Relaxed structures: I4/mmm Ba4Sb2O(001) on Fd-3m C(100)

1 cell of Ba4Sb2O(001) on 4 of C(100), with [100] along [011]; the film is strained by −4.2% and −4.2% in the plane and +2.9% along its normal. The learned potential PET-MAD placed the film on the substrate, for up to three pairs of terminations. DFT then relaxed up to 6 Å on each side of the interface, with the rest of the substrate held and the rest of the film rigid, and the same atoms of each slab alone.

The interface (12 Ba, 64 C, 8 H, 3 O and 6 Sb atoms), relaxed in r2SCAN+rVV10:
93
Lattice="5.0329 0 0 0 5.0329 0 0 0 56" pbc="T T F"
H 2.271 1.26 6.732
H 4.787 1.26 6.732
H 2.271 3.776 6.732
H 4.787 3.776 6.732
H 1.155 1.256 7.497
H 3.671 1.256 7.497
H 1.155 3.772 7.497
H 3.671 3.772 7.497
C 0.148 1.259 7.749
C 2.665 1.259 7.749
C 0.148 3.776 7.749
C 2.665 3.776 7.749
C 2.511 0.001 8.584
C 5.028 0.001 8.584
C 2.511 2.517 8.584
C 5.028 2.517 8.584
C 1.256 0 9.483
C 3.773 0 9.483
C 1.256 2.517 9.483
C 3.773 2.517 9.483
C 1.259 1.258 10.367
C 3.775 1.258 10.367
C 1.259 3.775 10.367
C 3.775 3.775 10.367
C 0 1.258 11.254
C 2.516 1.258 11.254
C 0 3.774 11.254
C 2.516 3.774 11.254
C 0 0 12.14
C 2.517 0 12.14
C 0 2.517 12.14
C 2.517 2.517 12.14
C 1.258 0 13.03
C 3.775 0 13.03
C 1.258 2.517 13.03
C 3.775 2.517 13.03
C 1.258 1.258 13.92
C 3.775 1.258 13.92
C 1.258 3.775 13.92
C 3.775 3.775 13.92
C 0 1.258 14.809
C 2.517 1.258 14.809
C 0 3.775 14.809
C 2.517 3.775 14.809
C 0 0 15.699
C 2.517 0 15.699
C 0 2.517 15.699
C 2.517 2.517 15.699
C 1.258 0 16.589
C 3.775 0 16.589
C 1.258 2.517 16.589
C 3.775 2.517 16.589
C 1.244 1.258 17.477
C 3.787 1.259 17.477
C 1.243 3.775 17.477
C 3.787 3.774 17.479
C 2.513 1.259 18.303
C 2.513 3.775 18.304
C 0.001 1.259 18.44
C 0.002 3.775 18.441
C 2.52 0.001 19.138
C 2.518 2.517 19.139
C 5.031 0.001 19.384
C 0.002 2.518 19.384
C 1.345 0 20.2
C 3.681 0.001 20.176
C 1.35 2.517 20.196
C 3.683 2.515 20.177
C 1.824 1.253 20.882
C 3.241 1.252 20.899
C 1.825 3.781 20.881
C 3.242 3.78 20.898
Ba 3.635 2.518 23.435
Sb 1.101 0.001 24.312
Ba 3.611 0.001 26.965
Ba 1.099 2.518 26.986
O 3.618 2.517 27.441
Sb 1.102 0.001 29.511
Ba 3.619 2.517 30.147
Ba 1.101 0.001 33.054
Sb 3.618 2.518 33.691
O 1.103 0.001 36.292
Ba 3.619 0 36.292
Ba 1.104 2.517 36.289
Sb 3.619 2.517 38.89
Ba 1.103 0 39.525
Ba 3.618 2.518 42.432
Sb 1.102 0.002 43.069
Ba 3.618 0.002 45.794
Ba 1.104 2.52 45.799
O 3.622 2.523 46.263
Sb 1.101 0.004 48.287
Ba 3.62 2.521 48.914

The strained slab of I4/mmm Ba4Sb2O(001) alone (12 Ba, 3 O and 6 Sb atoms), relaxed in r2SCAN+rVV10:
21
Lattice="5.0329 0 0 0 5.0329 0 0 0 38.4" pbc="T T F"
Ba 3.663 2.504 6.582
Sb 1.146 5.02 7.179
O 3.663 2.504 9.208
Ba 1.146 2.503 9.671
Ba 3.663 5.02 9.674
Sb 1.147 5.019 12.419
Ba 3.663 2.502 13.055
Ba 1.146 5.019 15.961
Sb 3.663 2.503 16.598
Ba 1.148 2.502 19.196
O 1.147 5.019 19.2
Ba 3.663 5.018 19.2
Sb 3.663 2.502 21.797
Ba 1.147 5.018 22.433
Ba 3.662 2.503 25.34
Sb 1.146 5.02 25.977
Ba 1.148 2.505 28.706
Ba 3.663 5.02 28.701
O 3.666 2.508 29.171
Sb 1.146 5.022 31.194
Ba 3.665 2.506 31.822
